Relaxed structures: P63/mmc Zr2InN(0001) on Fm-3m InTe(111)

7 cells of Zr2InN(0001) on 4 of InTe(111), with [41-50] along [10-1]; the film is strained by +0.8% and +0.8% in the plane and −0.7% along its normal. The learned potential PET-MAD placed the film on the substrate, for up to three pairs of terminations. DFT then relaxed up to 6 Å on each side of the interface, with the rest of the substrate held and the rest of the film rigid, and the same atoms of each slab alone.

The interface (30 In, 14 N, 16 Te and 28 Zr atoms), relaxed in r2SCAN+rVV10:
88
Lattice="8.7645 0 0 -4.3823 7.5903 0 0 0 40.96" pbc="T T F"
In 0.006 2.531 6.567
In 4.389 2.531 6.567
In -2.185 6.326 6.567
In 2.197 6.326 6.567
Te 2.192 1.264 8.512
Te 6.574 1.264 8.512
Te 0.001 5.059 8.512
Te 4.383 5.059 8.512
In -2.189 3.793 10.313
In 2.193 3.793 10.313
In -4.38 7.588 10.313
In 0.002 7.588 10.313
Te 0 2.53 12.139
Te 4.382 2.53 12.139
Te -2.191 6.325 12.139
Te 2.191 6.325 12.139
In 2.191 1.265 13.928
In 6.573 1.265 13.928
In 0 5.06 13.928
In 4.382 5.06 13.928
Te -0.012 0.103 15.695
Te 2.161 3.809 15.662
Te 6.459 3.769 15.682
Te 0.056 7.535 15.682
In -2.157 6.302 17.523
In -0.037 2.661 17.642
In 4.295 2.389 17.65
In 2.405 6.252 17.658
Te 1.642 0.956 19.899
Te 6.591 1.246 19.902
Te 4.924 4.7 19.909
Te 0.049 5.688 19.902
Zr -2.178 6.326 22.024
Zr -0.298 0.892 22.105
Zr 5.985 3.062 22.108
Zr 0.942 7.426 22.114
Zr 2.864 2.041 22.174
Zr 0.347 4.102 22.18
Zr 3.4 5.239 22.192
N 3.451 0.198 23.327
N -1.54 4.525 23.332
N 4.712 6.675 23.328
N 6.588 1.268 23.394
N 0.985 2.309 23.382
N 4.117 3.483 23.39
N 1.528 5.602 23.376
Zr 1.579 0.528 24.562
Zr 4.711 1.645 24.59
Zr -0.918 2.712 24.598
Zr 2.2 3.804 24.628
Zr 5.356 4.899 24.567
Zr -0.311 5.982 24.56
Zr 2.828 7.062 24.596
In -0.298 0.915 27.043
In 2.832 1.999 27.043
In 5.962 3.084 27.043
In 0.328 4.168 27.043
In 3.458 5.252 27.043
In -2.176 6.337 27.043
In 0.954 7.421 27.043
Zr 1.579 0.552 29.497
Zr 4.71 1.637 29.497
Zr -0.925 2.721 29.497
Zr 2.205 3.805 29.497
Zr 5.336 4.89 29.497
Zr -0.299 5.974 29.497
Zr 2.831 7.059 29.497
N 3.459 0.192 30.755
N 6.589 1.276 30.755
N 0.955 2.36 30.755
N 4.085 3.445 30.755
N -1.549 4.529 30.755
N 1.581 5.613 30.755
N 4.711 6.698 30.755
Zr -0.298 0.912 31.965
Zr 2.833 1.996 31.965
Zr 5.963 3.081 31.965
Zr 0.329 4.165 31.965
Zr 3.459 5.249 31.965
Zr -2.176 6.334 31.965
Zr 0.954 7.418 31.965
In 1.596 0.547 34.446
In 4.727 1.631 34.446
In -0.908 2.716 34.446
In 2.222 3.8 34.446
In 5.353 4.885 34.446
In -0.282 5.969 34.446
In 2.848 7.053 34.446

The strained slab of P63/mmc Zr2InN(0001) alone (14 In, 14 N and 28 Zr atoms), relaxed in r2SCAN+rVV10:
56
Lattice="8.7645 0 0 -4.3823 7.5903 0 0 0 25.6" pbc="T T F"
Zr -0.31 0.892 6.66
Zr 2.82 1.976 6.66
Zr 5.95 3.061 6.66
Zr 0.316 4.145 6.66
Zr 3.446 5.229 6.66
Zr -2.188 6.314 6.66
Zr 0.942 7.398 6.66
N 3.438 0.179 7.892
N 6.568 1.264 7.892
N 0.933 2.348 7.892
N 4.064 3.432 7.892
N -1.571 4.516 7.892
N 1.56 5.601 7.892
N 4.69 6.685 7.892
Zr 1.557 0.543 9.095
Zr 4.687 1.627 9.095
Zr -0.947 2.712 9.095
Zr 2.183 3.796 9.095
Zr 5.313 4.88 9.095
Zr -0.321 5.965 9.095
Zr 2.809 7.049 9.095
In -0.314 0.908 11.559
In 2.817 1.992 11.559
In 5.947 3.077 11.559
In 0.312 4.161 11.559
In 3.443 5.245 11.559
In -2.192 6.33 11.559
In 0.939 7.414 11.559
Zr 1.564 0.546 14.014
Zr 4.694 1.63 14.014
Zr -0.94 2.714 14.014
Zr 2.19 3.799 14.014
Zr 5.32 4.883 14.014
Zr -0.314 5.967 14.014
Zr 2.816 7.052 14.014
N 3.444 0.185 15.272
N 6.574 1.269 15.272
N 0.939 2.353 15.272
N 4.07 3.438 15.272
N -1.565 4.522 15.272
N 1.565 5.606 15.272
N 4.696 6.691 15.272
Zr -0.313 0.905 16.482
Zr 2.817 1.99 16.482
Zr 5.947 3.074 16.482
Zr 0.313 4.158 16.482
Zr 3.443 5.242 16.482
Zr -2.191 6.327 16.482
Zr 0.939 7.411 16.482
In 1.581 0.54 18.963
In 4.711 1.625 18.963
In -0.923 2.709 18.963
In 2.207 3.793 18.963
In 5.337 4.878 18.963
In -0.297 5.962 18.963
In 2.833 7.046 18.963

The interface (30 In, 14 N, 16 Te and 28 Zr atoms), relaxed in r2SCAN+rVV10:
88
Lattice="8.7645 0 0 -4.3823 7.5903 0 0 0 40.32" pbc="T T F"
Te 2.189 1.25 6.549
Te 6.571 1.25 6.549
Te -0.002 5.045 6.549
Te 4.38 5.045 6.549
In 2.191 3.779 7.931
In 6.573 3.779 7.931
In 0 7.574 7.931
In 4.382 7.574 7.931
Te -0.002 2.534 10.026
Te 4.381 2.534 10.026
Te -2.193 6.329 10.026
Te 2.189 6.329 10.026
In 2.191 1.265 11.692
In 6.573 1.265 11.692
In 0 5.06 11.692
In 4.382 5.06 11.692
Te 0 0 13.481
Te 4.382 0 13.481
Te -2.191 3.795 13.481
Te 2.191 3.795 13.481
In -0.084 2.457 15.304
In 4.382 2.533 15.345
In 2.298 6.299 15.3
In -2.22 6.42 15.287
Te 2.195 1.254 17.237
Te 0.06 5.029 17.169
Te 4.489 5.027 17.225
Te 6.544 1.18 17.287
In -1.734 3.56 18.979
In 2.244 4.186 18.972
In -0.314 7.34 18.955
In -4.353 7.572 18.971
Zr 0.05 5.048 21.342
Zr -2.453 7.202 21.442
Zr 5.111 0.733 21.485
Zr -0.567 1.787 21.462
Zr 2.572 2.821 21.493
Zr 5.644 3.987 21.504
Zr 3.183 6.148 21.461
N 3.197 1.036 22.686
N 6.331 2.191 22.694
N 0.676 3.267 22.656
N 3.765 4.34 22.692
N -1.814 5.412 22.659
N 1.291 6.482 22.661
N -4.324 7.585 22.698
Zr 6.937 0.363 23.907
Zr 1.304 1.445 23.905
Zr 4.427 2.531 23.909
Zr -1.188 3.625 23.897
Zr 1.911 4.704 23.896
Zr 5.054 5.788 23.907
Zr -0.578 6.849 23.894
In 5.058 0.719 26.359
In -0.576 1.804 26.359
In 2.554 2.888 26.359
In 5.684 3.972 26.359
In 0.05 5.056 26.359
In 3.18 6.141 26.359
In -2.455 7.225 26.359
Zr 6.936 0.357 28.813
Zr 1.301 1.441 28.813
Zr 4.432 2.525 28.813
Zr -1.203 3.61 28.813
Zr 1.927 4.694 28.813
Zr 5.058 5.778 28.813
Zr -0.577 6.863 28.813
N 3.181 1.08 30.071
N 6.311 2.164 30.071
N 0.677 3.249 30.071
N 3.807 4.333 30.071
N -1.827 5.418 30.071
N 1.303 6.502 30.071
N -4.332 7.586 30.071
Zr 5.059 0.716 31.28
Zr -0.576 1.8 31.28
Zr 2.555 2.885 31.28
Zr 5.685 3.969 31.28
Zr 0.05 5.053 31.28
Zr 3.181 6.138 31.28
Zr -2.454 7.222 31.28
In 6.953 0.351 33.762
In 1.318 1.436 33.762
In 4.449 2.52 33.762
In -1.186 3.604 33.762
In 1.944 4.689 33.762
In 5.075 5.773 33.762
In -0.56 6.857 33.762

The interface (30 In, 14 N, 16 Te and 28 Zr atoms), relaxed in r2SCAN+rVV10:
88
Lattice="8.7645 0 0 -4.3823 7.5903 0 0 0 40.32" pbc="T T F"
Te 2.189 1.25 6.61
Te 6.571 1.25 6.61
Te -0.002 5.045 6.61
Te 4.38 5.045 6.61
In 2.191 3.779 7.992
In 6.573 3.779 7.992
In 0 7.574 7.992
In 4.382 7.574 7.992
Te -0.002 2.534 10.087
Te 4.381 2.534 10.087
Te -2.193 6.329 10.087
Te 2.189 6.329 10.087
In 2.191 1.265 11.753
In 6.573 1.265 11.753
In 0 5.06 11.753
In 4.382 5.06 11.753
Te 0 0 13.542
Te 4.382 0 13.542
Te -2.191 3.795 13.542
Te 2.191 3.795 13.542
In 2.195 6.335 15.311
In -0.003 2.513 15.36
In 4.359 2.542 15.37
In -2.174 6.326 15.358
Te 2.193 1.254 17.186
Te 6.632 1.28 17.24
Te 4.341 5.004 17.263
Te -0.02 5.134 17.255
In -2.178 3.802 18.704
In 0.057 0.048 19.068
In 4.335 0.004 19.062
In 2.2 3.72 19.055
In 6.028 0.548 21.414
In 0.325 1.783 21.404
In 3.558 2.666 21.412
In 0.9 4.949 21.415
In 4.007 5.912 21.431
In -1.701 7.014 21.378
In -2.183 3.816 21.473
Zr 7.827 0.19 23.896
Zr 2.19 1.271 23.854
Zr 5.323 2.343 23.886
Zr -0.299 3.447 23.885
Zr 2.817 4.522 23.906
Zr -2.828 5.623 23.877
Zr 0.306 6.698 23.89
N 4.072 0.906 25.128
N 7.207 1.992 25.121
N 1.571 3.069 25.13
N 4.703 4.157 25.129
N -0.941 5.243 25.12
N 2.193 6.329 25.119
N -3.438 7.416 25.125
Zr 5.953 0.533 26.353
Zr 0.319 1.617 26.353
Zr 3.449 2.702 26.353
Zr -2.185 3.786 26.353
Zr 0.945 4.87 26.353
Zr 4.075 5.955 26.353
Zr -1.559 7.039 26.353
In 7.83 0.169 28.806
In 2.196 1.254 28.806
In 5.326 2.338 28.806
In -0.308 3.422 28.806
In 2.822 4.506 28.806
In -2.812 5.591 28.806
In 0.318 6.675 28.806
Zr 5.955 0.533 31.264
Zr 0.321 1.618 31.264
Zr 3.451 2.702 31.264
Zr -2.183 3.786 31.264
Zr 0.947 4.871 31.264
Zr 4.077 5.955 31.264
Zr -1.557 7.039 31.264
N 4.077 0.895 32.443
N 7.208 1.98 32.443
N 1.573 3.064 32.443
N 4.704 4.149 32.443
N -0.931 5.233 32.443
N 2.199 6.317 32.443
N -3.435 7.402 32.443
Zr 7.834 0.173 33.728
Zr 2.2 1.258 33.728
Zr 5.33 2.342 33.728
Zr -0.304 3.426 33.728
Zr 2.826 4.511 33.728
Zr -2.808 5.595 33.728
Zr 0.322 6.679 33.728

The strained slab of P63/mmc Zr2InN(0001) alone (14 In, 14 N and 28 Zr atoms), relaxed in r2SCAN+rVV10:
56
Lattice="8.7645 0 0 -4.3823 7.5903 0 0 0 25.6" pbc="T T F"
In 5.924 0.584 6.649
In 0.289 1.668 6.649
In 3.42 2.752 6.649
In -2.215 3.837 6.649
In 0.915 4.921 6.649
In 4.045 6.005 6.649
In -1.589 7.09 6.649
Zr 7.825 0.219 9.122
Zr 2.191 1.303 9.122
Zr 5.321 2.387 9.122
Zr -0.314 3.472 9.122
Zr 2.817 4.556 9.122
Zr -2.818 5.64 9.122
Zr 0.312 6.725 9.122
N 4.07 0.936 10.374
N 7.2 2.021 10.374
N 1.566 3.105 10.374
N 4.696 4.189 10.374
N -0.939 5.274 10.374
N 2.192 6.358 10.374
N -3.443 7.442 10.374
Zr 5.943 0.567 11.587
Zr 0.309 1.651 11.587
Zr 3.439 2.736 11.587
Zr -2.195 3.82 11.587
Zr 0.935 4.904 11.587
Zr 4.065 5.989 11.587
Zr -1.569 7.073 11.587
In 7.821 0.203 14.04
In 2.186 1.288 14.04
In 5.316 2.372 14.04
In -0.318 3.456 14.04
In 2.812 4.54 14.04
In -2.822 5.625 14.04
In 0.308 6.709 14.04
Zr 5.946 0.567 16.497
Zr 0.311 1.652 16.497
Zr 3.441 2.736 16.497
Zr -2.193 3.82 16.497
Zr 0.937 4.905 16.497
Zr 4.067 5.989 16.497
Zr -1.567 7.073 16.497
N 4.067 0.929 17.677
N 7.198 2.014 17.677
N 1.563 3.098 17.677
N 4.694 4.183 17.677
N -0.941 5.267 17.677
N 2.189 6.351 17.677
N -3.445 7.436 17.677
Zr 7.824 0.207 18.962
Zr 2.19 1.292 18.962
Zr 5.32 2.376 18.962
Zr -0.314 3.46 18.962
Zr 2.816 4.545 18.962
Zr -2.818 5.629 18.962
Zr 0.312 6.713 18.962
